Relaxed structures from a DFT study of these cases:
- tricarbonyl(trimethylenemethane)ruthenium adsorbed on a full inhibitor layer of ethanol (bound by EtOH → C2H5O* + ½ H2; 5.4 per nm²) on bare Co(0001)
- the reaction Ru(tmm)(CO)3 → C7H5O3Ru* + H* (by C-H scission; Ru(tmm)(CO)3 = tricarbonyl(trimethylenemethane)ruthenium) at a full inhibitor layer of ethanol (bound by EtOH → C2H5O* + ½ H2; 5.4 per nm²) on bare Co(0001)
- the reaction Ru(tmm)(CO)3 → Ru(tmm)(CO)2* + CO* (Ru(tmm)(CO)3 = tricarbonyl(trimethylenemethane)ruthenium) at a full inhibitor layer of ethanol (bound by EtOH → C2H5O* + ½ H2; 5.4 per nm²) on bare Co(0001)
- tricarbonyl(trimethylenemethane)ruthenium adsorbed on a full inhibitor layer of ethanol (bound by EtOH → C2H5O* + ½ H2; 5.4 per nm²), less one molecule per cell, on bare Co(0001)
- the reaction Ru(tmm)(CO)3 → C7H5O3Ru* + H* (by C-H scission; Ru(tmm)(CO)3 = tricarbonyl(trimethylenemethane)ruthenium) at a full inhibitor layer of ethanol (bound by EtOH → C2H5O* + ½ H2; 5.4 per nm²), less one molecule per cell, on bare Co(0001)
- the reaction Ru(tmm)(CO)3 → Ru(tmm)(CO)2* + CO* (Ru(tmm)(CO)3 = tricarbonyl(trimethylenemethane)ruthenium) at a full inhibitor layer of ethanol (bound by EtOH → C2H5O* + ½ H2; 5.4 per nm²), less one molecule per cell, on bare Co(0001)

They can include metastable forms and reference structures, such as a clean host or a free molecule. Learned potentials proposed many of the starting structures, and made any amorphous part.

A slab (C23Co112H46O11Ru, net moment 202.7 μB), relaxed in r2SCAN+rVV10 with the first 56 atoms held:
193
Lattice="13.0347 0 0 -6.5174 11.2884 0 0 0 27.5" pbc="T T F"
Co 3.724 0.537 6
Co 10.242 0.537 6
Co -0.466 1.344 6
Co 6.052 1.344 6
Co 1.862 2.15 6
Co 8.38 2.15 6
Co 4.19 2.957 6
Co 10.707 2.957 6
Co 0 3.763 6
Co 6.517 3.763 6
Co 2.328 4.569 6
Co 8.845 4.569 6
Co -1.862 5.375 6
Co 4.655 5.375 6
Co 0.465 6.182 6
Co 6.983 6.182 6
Co -3.724 6.988 6
Co 2.793 6.988 6
Co -1.397 7.794 6
Co 5.121 7.794 6
Co 0.931 8.601 6
Co 7.448 8.601 6
Co -3.259 9.407 6
Co 3.259 9.407 6
Co -0.931 10.213 6
Co 5.586 10.213 6
Co -5.121 11.02 6
Co 1.397 11.02 6
Co 5.121 0.269 8.001
Co 11.638 0.269 8.001
Co 0.931 1.075 8.001
Co 7.448 1.075 8.001
Co 3.259 1.881 8.001
Co 9.776 1.881 8.001
Co -0.931 2.688 8.001
Co 5.586 2.688 8.001
Co 1.397 3.494 8.001
Co 7.914 3.494 8.001
Co 3.724 4.3 8.001
Co 10.242 4.3 8.001
Co -0.465 5.107 8.001
Co 6.052 5.107 8.001
Co 1.862 5.913 8.001
Co 8.38 5.913 8.001
Co -2.328 6.719 8.001
Co 4.19 6.719 8.001
Co 0 7.526 8.001
Co 6.517 7.526 8.001
Co -4.19 8.332 8.001
Co 2.328 8.332 8.001
Co -1.862 9.138 8.001
Co 4.655 9.138 8.001
Co 0.466 9.945 8.001
Co 6.983 9.945 8.001
Co -3.724 10.751 8.001
Co 2.793 10.751 8.001
Co 0.018 3.773 10.032
Co 4.665 5.376 10.036
Co -3.699 6.985 10.024
Co 2.81 7.003 10.014
Co 7.448 8.601 10.03
Co 3.268 9.405 10.047
Co -0.921 10.213 10.048
Co 5.581 10.232 10.04
Co -5.109 11.022 10.048
Co 1.389 11.033 10.047
Co 3.72 0.538 10.061
Co 10.246 0.548 10.055
Co 6.065 1.341 10.066
Co -0.441 1.368 10.083
Co 1.879 2.147 10.09
Co 8.397 2.178 10.096
Co 4.222 2.954 10.056
Co 10.719 2.98 10.101
Co 6.552 3.795 10.082
Co 2.331 4.572 10.055
Co 8.861 4.569 10.075
Co -1.846 5.373 10.076
Co 0.455 6.181 10.058
Co 6.999 6.201 10.081
Co -1.375 7.811 10.054
Co 5.138 7.824 10.087
Co 0.943 8.6 10.077
Co -3.249 9.424 10.055
Co 1.908 5.974 11.935
Co -2.293 6.762 11.938
Co -4.204 8.305 11.917
Co 5.062 0.31 11.997
Co 11.655 0.29 11.979
Co 0.932 1.093 12.031
Co 7.493 1.1 12.039
Co 9.825 1.845 12.02
Co 3.318 1.893 12.043
Co 5.677 2.698 11.993
Co 1.406 3.458 12.046
Co 3.716 4.263 11.984
Co 5.99 5.145 12.014
Co 8.405 5.972 11.989
Co 4.206 6.709 11.956
Co 0.024 7.508 12.038
Co 2.315 8.343 12.022
Co -1.907 9.101 12.01
Co 4.676 9.216 12.04
Co 6.947 9.891 11.973
Co 0.464 9.95 11.993
Co -3.728 10.732 12.041
Co 2.733 10.77 11.963
Co -0.919 2.723 12.113
Co 10.297 4.355 12.085
Co -0.403 5.088 12.136
Co 6.492 7.539 12.096
Co 7.915 3.52 12.159
H -1.325 4.131 13.115
O -0.951 10.225 13.333
O 11.218 1.512 13.441
O 2.834 3.266 13.44
O -5.192 10.947 13.394
O 8.797 4.773 13.471
C 0.644 6.09 13.464
O 5.511 6.452 13.502
O 3.241 9.425 13.458
O 6.882 2.282 13.557
H 1.776 5.916 13.651
H 2.935 11.217 14.44
H 5.251 1.623 14.609
H 7.16 5.289 14.559
H 3.832 6.046 14.617
H -1.815 6.073 14.567
C 0.198 6.812 14.627
H 6.491 8.839 14.606
C 2.85 10.142 14.642
C 4.73 6.67 14.689
H 4.405 7.711 14.663
C 6.124 2.269 14.769
C 2.831 3.564 14.83
C 8.165 4.917 14.75
H -4.8 8.692 14.767
H 1.792 9.931 14.814
C -0.891 10.154 14.752
C -5.511 10.724 14.771
C 11.321 1.696 14.855
H 9.269 2.226 14.854
H 5.741 3.284 14.932
H 10.366 3.597 15.029
H 2.159 4.416 14.991
H -0.419 9.21 15.007
H -2.867 9.39 15.043
H -2.755 11.147 14.979
H -6.437 11.262 14.984
H -0.741 2.147 15.069
H 3.839 3.871 15.127
C -1.138 6.698 15.139
C 7.367 9.262 15.103
H -0.25 10.962 15.101
H 8.081 3.925 15.186
H 9.061 6.812 15.247
H 11.287 0.716 15.334
H 1.366 2.09 15.325
C 10.192 2.565 15.328
H 2.174 7.377 15.306
C -2.265 10.247 15.349
H -4.725 11.163 15.383
H 3.045 1.552 15.518
C 2.364 2.392 15.645
C 1.121 7.415 15.566
H -1.603 7.554 15.614
C 8.891 5.834 15.702
H 4.738 9.867 15.655
H 7.551 0.975 15.768
C 3.67 9.792 15.865
C 6.891 1.812 16
H 9.85 5.429 16.021
C 5.449 6.38 15.985
H 5.662 5.316 16.114
H 6.382 6.936 16.053
H 0.833 8.333 16.064
H 3.461 8.789 16.235
H 7.263 9.139 16.185
H 10.078 2.521 16.411
H 7.501 2.602 16.436
H -2.221 10.281 16.441
Ru 0.256 5.704 16.568
H 8.279 5.971 16.596
H 2.326 2.646 16.706
H 3.431 10.498 16.665
H 6.179 1.485 16.763
H 4.806 6.684 16.814
C -0.482 4.002 17.076
C 1.916 5.262 17.385
O -0.79 3.01 17.573
O 2.928 5.095 17.909
C -0.49 6.692 17.971
O -0.948 7.296 18.835

A slab (C16Co112H40O8, net moment 202.8 μB), relaxed in r2SCAN+rVV10 with the first 56 atoms held:
176
Lattice="13.0347 0 0 -6.5174 11.2884 0 0 0 25" pbc="T T F"
Co 3.724 0.537 6
Co 10.242 0.537 6
Co -0.466 1.344 6
Co 6.052 1.344 6
Co 1.862 2.15 6
Co 8.38 2.15 6
Co 4.19 2.957 6
Co 10.707 2.957 6
Co 0 3.763 6
Co 6.517 3.763 6
Co 2.328 4.569 6
Co 8.845 4.569 6
Co -1.862 5.375 6
Co 4.655 5.375 6
Co 0.465 6.182 6
Co 6.983 6.182 6
Co -3.724 6.988 6
Co 2.793 6.988 6
Co -1.397 7.794 6
Co 5.121 7.794 6
Co 0.931 8.601 6
Co 7.448 8.601 6
Co -3.259 9.407 6
Co 3.259 9.407 6
Co -0.931 10.213 6
Co 5.586 10.213 6
Co -5.121 11.02 6
Co 1.397 11.02 6
Co 5.121 0.269 8.001
Co 11.638 0.269 8.001
Co 0.931 1.075 8.001
Co 7.448 1.075 8.001
Co 3.259 1.881 8.001
Co 9.776 1.881 8.001
Co -0.931 2.688 8.001
Co 5.586 2.688 8.001
Co 1.397 3.494 8.001
Co 7.914 3.494 8.001
Co 3.724 4.3 8.001
Co 10.242 4.3 8.001
Co -0.465 5.107 8.001
Co 6.052 5.107 8.001
Co 1.862 5.913 8.001
Co 8.38 5.913 8.001
Co -2.328 6.719 8.001
Co 4.19 6.719 8.001
Co 0 7.526 8.001
Co 6.517 7.526 8.001
Co -4.19 8.332 8.001
Co 2.328 8.332 8.001
Co -1.862 9.138 8.001
Co 4.655 9.138 8.001
Co 0.466 9.945 8.001
Co 6.983 9.945 8.001
Co -3.724 10.751 8.001
Co 2.793 10.751 8.001
Co 0.025 3.761 10.028
Co -1.856 5.375 10.045
Co 0.473 6.193 10.014
Co -3.709 6.988 10.02
Co 2.814 7.011 10.037
Co -1.379 7.82 10.04
Co 7.449 8.603 10.03
Co 5.586 10.23 10.047
Co 3.729 0.547 10.08
Co 10.248 0.549 10.06
Co 6.063 1.335 10.077
Co -0.438 1.354 10.08
Co 1.882 2.15 10.106
Co 8.399 2.182 10.111
Co 4.219 2.96 10.065
Co 10.72 2.973 10.086
Co 6.552 3.789 10.089
Co 2.335 4.572 10.068
Co 8.859 4.558 10.075
Co 4.66 5.374 10.05
Co 6.991 6.195 10.072
Co 5.134 7.818 10.09
Co 0.955 8.619 10.07
Co -3.242 9.426 10.058
Co 3.272 9.404 10.054
Co -0.92 10.219 10.071
Co -5.104 11.023 10.052
Co 1.393 11.036 10.05
Co -0.43 5.094 11.942
Co 1.867 5.964 11.928
Co -2.279 6.759 11.928
Co 0.031 7.493 11.944
Co -4.191 8.307 11.91
Co 5.07 0.295 12.044
Co 11.65 0.299 11.994
Co 0.943 1.093 12.037
Co 7.508 1.101 12.04
Co 9.836 1.86 12.032
Co -0.911 2.73 12.05
Co 5.66 2.697 11.989
Co 3.694 4.274 12.016
Co 5.996 5.135 12.021
Co 8.41 5.961 11.96
Co 4.199 6.699 11.993
Co -1.885 9.098 12.037
Co 4.683 9.213 12.041
Co 0.471 9.947 12.012
Co 6.949 9.889 11.982
Co -3.716 10.729 12.036
Co 2.742 10.761 11.965
Co 3.316 1.902 12.063
Co 1.388 3.501 12.082
Co 10.321 4.364 12.059
Co 6.505 7.536 12.07
Co 2.305 8.309 12.064
Co 7.909 3.527 12.208
O -0.909 10.176 13.412
O -5.167 10.93 13.4
O 11.276 1.591 13.453
O 6.864 2.285 13.524
O 2.79 3.279 13.477
O 8.961 4.785 13.459
O 5.575 6.451 13.493
O 3.268 9.408 13.458
H -2.943 7.101 14.351
H 3.059 11.182 14.489
C 2.898 10.107 14.65
H 5.52 1.313 14.719
C 8.844 5.389 14.747
H 3.893 6.248 14.659
C 4.899 6.679 14.731
H -4.608 8.635 14.679
H 6.676 8.787 14.682
C 11.571 1.699 14.84
C 6.241 2.136 14.793
C 2.825 3.69 14.839
H 7.916 5.964 14.75
H 4.772 7.755 14.833
C -0.723 9.888 14.793
H 1.827 9.959 14.792
C -5.324 10.672 14.794
H -0.384 1.844 14.944
H -0.312 8.873 14.873
H 5.667 3.046 15.003
H -1.866 3.783 14.994
H 3.818 4.103 15.046
H 2.092 4.497 14.969
H -2.073 5.757 15.089
C -3.024 6.29 15.086
C 7.595 9.198 15.106
H -6.229 11.183 15.131
H 9.76 2.744 15.223
H -2.758 9.33 15.16
H 0.018 10.589 15.191
H 11.303 0.756 15.329
H -4.474 11.112 15.317
C 10.821 2.853 15.443
H 8.747 4.593 15.494
H -2.396 11.027 15.496
H 7.909 1.062 15.636
H 3.277 1.745 15.614
H 1.549 2.125 15.583
C -2.01 10.01 15.565
C 2.541 2.537 15.768
H 5.882 5.06 15.772
H 4.727 9.738 15.751
C 7.234 1.877 15.904
C 5.625 6.11 15.93
C 3.645 9.66 15.887
H 7.832 2.764 16.115
H -3.179 6.739 16.072
H 6.543 6.659 16.146
H 3.396 8.632 16.156
H 7.589 9.051 16.192
H 10.965 2.898 16.525
H -1.847 9.768 16.618
H 3.361 10.307 16.722
H 6.703 1.602 16.82
H 2.594 2.864 16.81
H 4.977 6.175 16.808

A slab (C21Co112H41O10Ru, net moment 202.4 μB), relaxed in r2SCAN+rVV10 with the first 56 atoms held:
185
Lattice="13.0347 0 0 -6.5174 11.2884 0 0 0 27.5" pbc="T T F"
Co 3.724 0.537 6
Co 10.242 0.537 6
Co -0.466 1.344 6
Co 6.052 1.344 6
Co 1.862 2.15 6
Co 8.38 2.15 6
Co 4.19 2.957 6
Co 10.707 2.957 6
Co 0 3.763 6
Co 6.517 3.763 6
Co 2.328 4.569 6
Co 8.845 4.569 6
Co -1.862 5.375 6
Co 4.655 5.375 6
Co 0.465 6.182 6
Co 6.983 6.182 6
Co -3.724 6.988 6
Co 2.793 6.988 6
Co -1.397 7.794 6
Co 5.121 7.794 6
Co 0.931 8.601 6
Co 7.448 8.601 6
Co -3.259 9.407 6
Co 3.259 9.407 6
Co -0.931 10.213 6
Co 5.586 10.213 6
Co -5.121 11.02 6
Co 1.397 11.02 6
Co 5.121 0.269 8.001
Co 11.638 0.269 8.001
Co 0.931 1.075 8.001
Co 7.448 1.075 8.001
Co 3.259 1.881 8.001
Co 9.776 1.881 8.001
Co -0.931 2.688 8.001
Co 5.586 2.688 8.001
Co 1.397 3.494 8.001
Co 7.914 3.494 8.001
Co 3.724 4.3 8.001
Co 10.242 4.3 8.001
Co -0.465 5.107 8.001
Co 6.052 5.107 8.001
Co 1.862 5.913 8.001
Co 8.38 5.913 8.001
Co -2.328 6.719 8.001
Co 4.19 6.719 8.001
Co 0 7.526 8.001
Co 6.517 7.526 8.001
Co -4.19 8.332 8.001
Co 2.328 8.332 8.001
Co -1.862 9.138 8.001
Co 4.655 9.138 8.001
Co 0.466 9.945 8.001
Co 6.983 9.945 8.001
Co -3.724 10.751 8.001
Co 2.793 10.751 8.001
Co 3.719 0.557 10.04
Co -0.448 1.343 10.041
Co 6.065 1.356 10.012
Co 6.534 3.788 10.036
Co 4.669 5.387 10.046
Co 0.451 6.207 10.033
Co 2.811 6.996 10.043
Co 7.461 8.608 10.048
Co -3.23 9.432 10.044
Co 1.411 11.023 10.049
Co 10.255 0.553 10.06
Co 1.871 2.158 10.108
Co 8.402 2.152 10.056
Co 4.201 2.967 10.08
Co 10.717 2.964 10.061
Co 0.026 3.783 10.05
Co 2.344 4.566 10.07
Co 8.864 4.583 10.062
Co -1.849 5.379 10.065
Co 6.995 6.187 10.062
Co -3.71 6.985 10.05
Co -1.394 7.807 10.102
Co 5.138 7.795 10.099
Co 0.95 8.613 10.083
Co 3.281 9.432 10.08
Co -0.913 10.219 10.081
Co 5.595 10.218 10.057
Co -5.104 11.024 10.059
Co 5.113 0.324 11.936
Co -0.884 2.695 11.926
Co 5.644 2.701 11.942
Co 7.927 3.475 11.945
Co 1.813 5.924 11.908
Co -4.129 8.349 11.921
Co 11.649 0.259 11.992
Co 0.892 1.109 12.019
Co 7.41 1.079 11.952
Co 10.218 4.263 12.031
Co -0.419 5.111 12.046
Co 6.004 5.071 12.037
Co 8.391 5.903 12.015
Co 4.144 6.689 12.044
Co -2.367 6.754 12.029
Co 0.044 7.557 12.047
Co 6.563 7.581 12.029
Co 2.386 8.333 12.013
Co 4.694 9.12 12.049
Co 6.967 9.913 12.016
Co -3.657 10.762 12.044
Co 2.724 10.75 12.029
Co 3.313 1.906 12.05
Co 9.768 1.936 12.055
Co 1.394 3.509 12.116
Co 3.731 4.32 12.07
Co -1.849 9.164 12.09
Co 0.479 9.976 12.089
O 10.272 0.515 13.373
O -1.873 5.381 13.387
O 6.975 6.178 13.38
O -5.124 11.035 13.37
O 2.832 3.195 13.457
O 3.739 8.08 13.454
O -0.443 8.867 13.469
C 10.458 0.43 14.78
C -1.92 5.325 14.806
C 6.994 6.16 14.801
H 1.919 6.662 14.752
C -5.198 11.068 14.792
C 3.032 3.17 14.87
H -1.009 3.389 14.886
H 10.261 3.362 14.931
H 8.114 4.325 14.92
H -2.429 8.034 14.95
C 3.487 8.119 14.855
C -0.456 8.875 14.894
H 6.362 4.118 15.019
H -4.651 9.007 15.022
H 6.643 9.294 14.983
H 4.373 10.737 15.006
H 0.508 0.459 15.077
H 11.19 1.191 15.071
H 3.397 2.175 15.144
H 3.826 3.885 15.108
H -2.841 5.823 15.137
H 3.511 5.99 15.121
H 7.801 6.821 15.138
H 2.834 8.976 15.06
H -2.393 9.783 15.135
H 2.26 0.199 15.169
H 1.331 4.433 15.209
H -1.066 5.891 15.199
H 6.043 6.573 15.161
H 0.1 7.999 15.247
H 0.073 9.772 15.238
H 1.901 11.173 15.187
H 8.73 1.615 15.27
C -1.89 3.895 15.288
C 7.194 4.757 15.326
C 2.844 6.833 15.312
H 4.44 8.286 15.373
C -1.878 8.859 15.407
C -5.439 9.686 15.351
C 9.15 0.633 15.503
H 1.017 2.709 15.453
C 1.751 3.502 15.597
H 6.091 1.98 15.66
H 5.1 0.447 15.816
C 5.722 1.189 16.303
H -1.859 3.851 16.38
H 7.254 4.772 16.418
H 2.617 6.867 16.381
H -5.457 9.712 16.444
H -1.903 8.735 16.493
H 9.292 0.556 16.583
H 1.931 3.618 16.668
C 6.483 0.81 17.45
H 7.553 2.693 17.526
O 4.565 4.856 17.609
O 2.054 0.907 17.867
C 4.671 3.742 17.853
H -1.286 10.381 17.878
C 3.115 1.305 18.03
C 7.149 1.884 18.122
Ru 4.917 1.896 18.285
C -0.663 11.15 18.316
H 7.655 1.68 19.057
H -0.187 10.904 19.257
C 4.821 2.114 20.182
O 4.799 2.218 21.321

A slab (C21Co112H41O10Ru, net moment 202.4 μB), relaxed in r2SCAN+rVV10 with the first 56 atoms held:
185
Lattice="13.0347 0 0 -6.5174 11.2884 0 0 0 27.5" pbc="T T F"
Co 3.724 0.537 6
Co 10.242 0.537 6
Co -0.466 1.344 6
Co 6.052 1.344 6
Co 1.862 2.15 6
Co 8.38 2.15 6
Co 4.19 2.957 6
Co 10.707 2.957 6
Co 0 3.763 6
Co 6.517 3.763 6
Co 2.328 4.569 6
Co 8.845 4.569 6
Co -1.862 5.375 6
Co 4.655 5.375 6
Co 0.465 6.182 6
Co 6.983 6.182 6
Co -3.724 6.988 6
Co 2.793 6.988 6
Co -1.397 7.794 6
Co 5.121 7.794 6
Co 0.931 8.601 6
Co 7.448 8.601 6
Co -3.259 9.407 6
Co 3.259 9.407 6
Co -0.931 10.213 6
Co 5.586 10.213 6
Co -5.121 11.02 6
Co 1.397 11.02 6
Co 5.121 0.269 8.001
Co 11.638 0.269 8.001
Co 0.931 1.075 8.001
Co 7.448 1.075 8.001
Co 3.259 1.881 8.001
Co 9.776 1.881 8.001
Co -0.931 2.688 8.001
Co 5.586 2.688 8.001
Co 1.397 3.494 8.001
Co 7.914 3.494 8.001
Co 3.724 4.3 8.001
Co 10.242 4.3 8.001
Co -0.465 5.107 8.001
Co 6.052 5.107 8.001
Co 1.862 5.913 8.001
Co 8.38 5.913 8.001
Co -2.328 6.719 8.001
Co 4.19 6.719 8.001
Co 0 7.526 8.001
Co 6.517 7.526 8.001
Co -4.19 8.332 8.001
Co 2.328 8.332 8.001
Co -1.862 9.138 8.001
Co 4.655 9.138 8.001
Co 0.466 9.945 8.001
Co 6.983 9.945 8.001
Co -3.724 10.751 8.001
Co 2.793 10.751 8.001
Co 3.719 0.557 10.04
Co -0.447 1.343 10.042
Co 6.065 1.357 10.012
Co 6.535 3.788 10.037
Co 4.67 5.387 10.047
Co 0.451 6.207 10.034
Co 2.812 6.996 10.043
Co 7.462 8.608 10.048
Co -3.23 9.432 10.044
Co 1.411 11.023 10.049
Co 10.255 0.553 10.06
Co 1.871 2.158 10.108
Co 8.403 2.153 10.056
Co 4.202 2.968 10.08
Co 10.718 2.964 10.062
Co 0.027 3.784 10.051
Co 2.345 4.565 10.07
Co 8.865 4.583 10.064
Co -1.848 5.379 10.065
Co 6.996 6.188 10.062
Co -3.708 6.985 10.05
Co -1.393 7.807 10.102
Co 5.139 7.795 10.1
Co 0.951 8.613 10.084
Co 3.281 9.432 10.08
Co -0.912 10.22 10.081
Co 5.596 10.218 10.058
Co -5.103 11.024 10.059
Co 5.114 0.324 11.936
Co -0.883 2.696 11.927
Co 5.644 2.702 11.943
Co 7.927 3.477 11.945
Co 1.813 5.924 11.907
Co -4.129 8.349 11.92
Co 11.649 0.259 11.992
Co 0.892 1.11 12.019
Co 7.41 1.08 11.952
Co 10.218 4.264 12.032
Co -0.418 5.112 12.048
Co 6.005 5.072 12.037
Co 8.391 5.904 12.016
Co 4.144 6.69 12.044
Co -2.366 6.754 12.027
Co 0.046 7.556 12.048
Co 6.563 7.582 12.028
Co 2.386 8.333 12.011
Co 4.695 9.121 12.049
Co 6.968 9.914 12.016
Co -3.657 10.763 12.045
Co 2.724 10.752 12.029
Co 3.314 1.906 12.05
Co 9.768 1.935 12.055
Co 1.394 3.509 12.118
Co 3.732 4.321 12.07
Co -1.849 9.164 12.089
Co 0.479 9.976 12.087
O 10.272 0.514 13.374
O -1.872 5.385 13.386
O 6.976 6.181 13.38
O -5.123 11.037 13.371
O 2.836 3.196 13.457
O 3.738 8.083 13.454
O -0.442 8.869 13.469
H 1.901 6.682 14.748
C 10.46 0.444 14.781
C -1.93 5.348 14.806
C 6.986 6.167 14.801
C -5.206 11.071 14.793
C 3.032 3.17 14.871
H -1.015 3.415 14.923
H 10.254 3.384 14.942
H 8.099 4.329 14.934
C 3.482 8.126 14.854
C -0.459 8.908 14.894
H 6.345 4.129 15.02
H -2.429 8.062 14.981
H -4.654 9.013 15.032
H 6.639 9.294 14.975
H 4.379 10.755 15.017
H 0.496 0.461 15.071
H 11.19 1.211 15.064
H 3.401 2.177 15.145
H 3.822 3.89 15.111
H -2.854 5.849 15.122
H 3.487 5.997 15.123
H 7.793 6.826 15.14
H 2.835 8.989 15.056
H -2.398 9.818 15.087
H 2.247 0.206 15.176
H 1.331 4.432 15.211
H -1.08 5.92 15.197
H 6.035 6.585 15.153
H 0.071 9.811 15.22
H 1.908 11.18 15.202
H 8.727 1.626 15.257
C -1.903 3.923 15.305
C 7.178 4.766 15.331
C 2.826 6.846 15.311
H 0.094 8.038 15.268
H 1.014 2.706 15.436
H 4.434 8.286 15.376
C -1.882 8.907 15.402
C -5.448 9.69 15.352
C 9.153 0.65 15.504
C 1.748 3.498 15.593
H 6.091 1.986 15.674
H 5.112 0.448 15.855
C 5.732 1.2 16.329
H -1.889 3.894 16.398
H 7.228 4.784 16.423
H 2.596 6.883 16.379
H -5.477 9.718 16.444
H -1.911 8.833 16.493
H 9.298 0.592 16.585
H 1.921 3.603 16.667
C 6.502 0.841 17.476
H 7.556 2.733 17.524
O 4.544 4.874 17.604
O 2.077 0.905 17.888
C 4.664 3.763 17.858
H -1.248 10.404 17.932
C 3.134 1.314 18.055
C 7.162 1.928 18.132
Ru 4.93 1.923 18.305
C -0.631 11.185 18.356
H 7.675 1.739 19.067
H -0.148 10.955 19.297
C 4.831 2.165 20.199
O 4.807 2.284 21.337

A slab (C21Co112H41O10Ru, net moment 202 μB), relaxed in r2SCAN+rVV10 with the first 56 atoms held:
185
Lattice="13.0347 0 0 -6.5174 11.2884 0 0 0 27.5" pbc="T T F"
Co 3.724 0.537 6
Co 10.242 0.537 6
Co -0.466 1.344 6
Co 6.052 1.344 6
Co 1.862 2.15 6
Co 8.38 2.15 6
Co 4.19 2.957 6
Co 10.707 2.957 6
Co 0 3.763 6
Co 6.517 3.763 6
Co 2.328 4.569 6
Co 8.845 4.569 6
Co -1.862 5.375 6
Co 4.655 5.375 6
Co 0.465 6.182 6
Co 6.983 6.182 6
Co -3.724 6.988 6
Co 2.793 6.988 6
Co -1.397 7.794 6
Co 5.121 7.794 6
Co 0.931 8.601 6
Co 7.448 8.601 6
Co -3.259 9.407 6
Co 3.259 9.407 6
Co -0.931 10.213 6
Co 5.586 10.213 6
Co -5.121 11.02 6
Co 1.397 11.02 6
Co 5.121 0.269 8.001
Co 11.638 0.269 8.001
Co 0.931 1.075 8.001
Co 7.448 1.075 8.001
Co 3.259 1.881 8.001
Co 9.776 1.881 8.001
Co -0.931 2.688 8.001
Co 5.586 2.688 8.001
Co 1.397 3.494 8.001
Co 7.914 3.494 8.001
Co 3.724 4.3 8.001
Co 10.242 4.3 8.001
Co -0.465 5.107 8.001
Co 6.052 5.107 8.001
Co 1.862 5.913 8.001
Co 8.38 5.913 8.001
Co -2.328 6.719 8.001
Co 4.19 6.719 8.001
Co 0 7.526 8.001
Co 6.517 7.526 8.001
Co -4.19 8.332 8.001
Co 2.328 8.332 8.001
Co -1.862 9.138 8.001
Co 4.655 9.138 8.001
Co 0.466 9.945 8.001
Co 6.983 9.945 8.001
Co -3.724 10.751 8.001
Co 2.793 10.751 8.001
Co -0.465 1.348 10.034
Co 6.064 1.34 10.038
Co 2.336 4.547 9.999
Co 8.856 4.56 10.036
Co 0.444 6.183 10.022
Co 2.806 6.977 10.043
Co 0.944 8.597 10.012
Co 1.411 11.049 10.035
Co 10.243 0.549 10.064
Co 3.721 0.554 10.056
Co 1.875 2.134 10.056
Co 8.359 2.146 10.087
Co 4.18 2.946 10.057
Co 10.702 2.958 10.068
Co 0.008 3.754 10.078
Co 6.529 3.803 10.054
Co -1.857 5.394 10.092
Co 4.688 5.392 10.054
Co 6.987 6.186 10.053
Co -3.71 7.005 10.052
Co -1.395 7.805 10.062
Co 5.107 7.809 10.09
Co 7.466 8.604 10.067
Co -3.236 9.408 10.086
Co 3.271 9.425 10.126
Co -0.925 10.227 10.053
Co 5.597 10.183 10.07
Co -5.119 11.031 10.073
Co 5.595 2.696 11.944
Co 1.818 5.844 11.895
Co 0.556 9.939 11.895
Co 11.669 0.243 11.978
Co 5.079 0.28 12
Co 0.864 1.101 12.011
Co 9.774 1.886 11.981
Co -0.965 2.691 12.013
Co 1.44 3.503 11.975
Co 7.964 3.496 12.014
Co 3.731 4.356 11.994
Co 10.251 4.369 12.039
Co -0.448 5.054 12.031
Co 8.45 5.923 11.974
Co 4.146 6.697 12.049
Co -2.348 6.756 12.05
Co 0.044 7.496 11.991
Co 6.487 7.591 11.973
Co 2.32 8.263 11.984
Co -4.175 8.36 12.017
Co -3.722 10.734 12.002
Co 3.307 1.891 12.15
Co 6.047 5.064 12.132
Co -1.787 9.21 12.05
Co 7.032 9.956 12.059
Co 2.807 10.786 12.064
Co 7.369 1.057 12.177
Co 4.657 9.112 12.282
O 7.076 6.31 13.321
C 4.482 3.376 13.364
O 1.787 2.084 13.478
O -1.44 4.06 13.478
O -1.295 7.829 13.455
O 3.498 7.886 13.523
O -4.628 9.715 13.503
O 4.232 10.662 13.494
C 8.474 2.478 13.675
H 0.665 9.728 13.663
C 0.977 10.812 13.771
C -1.472 11.243 14.013
O 9.541 2.013 14.063
Ru 6.726 2.944 14.237
H -1.689 10.185 14.191
H 1.904 10.821 14.336
C 6.422 0.276 14.38
H 1.715 6.073 14.402
H 4.322 0.571 14.545
O 4.537 3.242 14.59
H 1.966 3.811 14.573
H -1.919 5.676 14.59
H 1.69 0.078 14.665
C 1.5 2.827 14.679
H 0.417 2.963 14.718
C -1.398 4.734 14.744
C 7.447 6.552 14.678
H 8.037 7.469 14.682
H -0.176 0.338 14.792
C -0.899 7.882 14.828
C -4.523 10.329 14.792
H 11.563 1.527 14.866
C 2.982 7.75 14.85
C 4.38 10.792 14.906
H -0.348 4.957 14.968
H 3.317 5.629 15.013
H 8.093 5.732 14.999
H -0.251 7.028 15.028
H 2.169 8.475 14.977
H -0.293 8.782 14.986
C 2.501 6.347 15.119
H -3.473 10.353 15.081
H 5.613 7.506 15.156
C 11.9 0.569 15.25
H 4.686 9.82 15.305
H 3.408 11.04 15.347
C 6.7 1.196 15.451
H 5.617 5.765 15.478
C 6.214 6.678 15.531
H 6.705 9.411 15.525
H -2.758 7.078 15.615
H 3.767 8.014 15.564
H 9.981 3.711 15.681
H -2.629 8.833 15.699
C 7.238 3.732 15.828
C -2.069 7.905 15.788
H 7.658 1.048 15.945
H 3.032 1.873 15.873
C -2.029 3.999 15.902
C -5.33 9.657 15.878
C 1.992 2.183 15.961
H 2.09 6.272 16.13
H 5.879 1.338 16.152
H -1.47 3.109 16.186
H -4.858 8.747 16.243
H 12.028 0.637 16.335
H 1.379 1.335 16.263
H 6.475 6.864 16.575
H -5.427 10.342 16.725
H 1.939 2.931 16.757
H -2.042 4.675 16.762
H -1.697 7.834 16.813
O 7.588 4.099 16.871
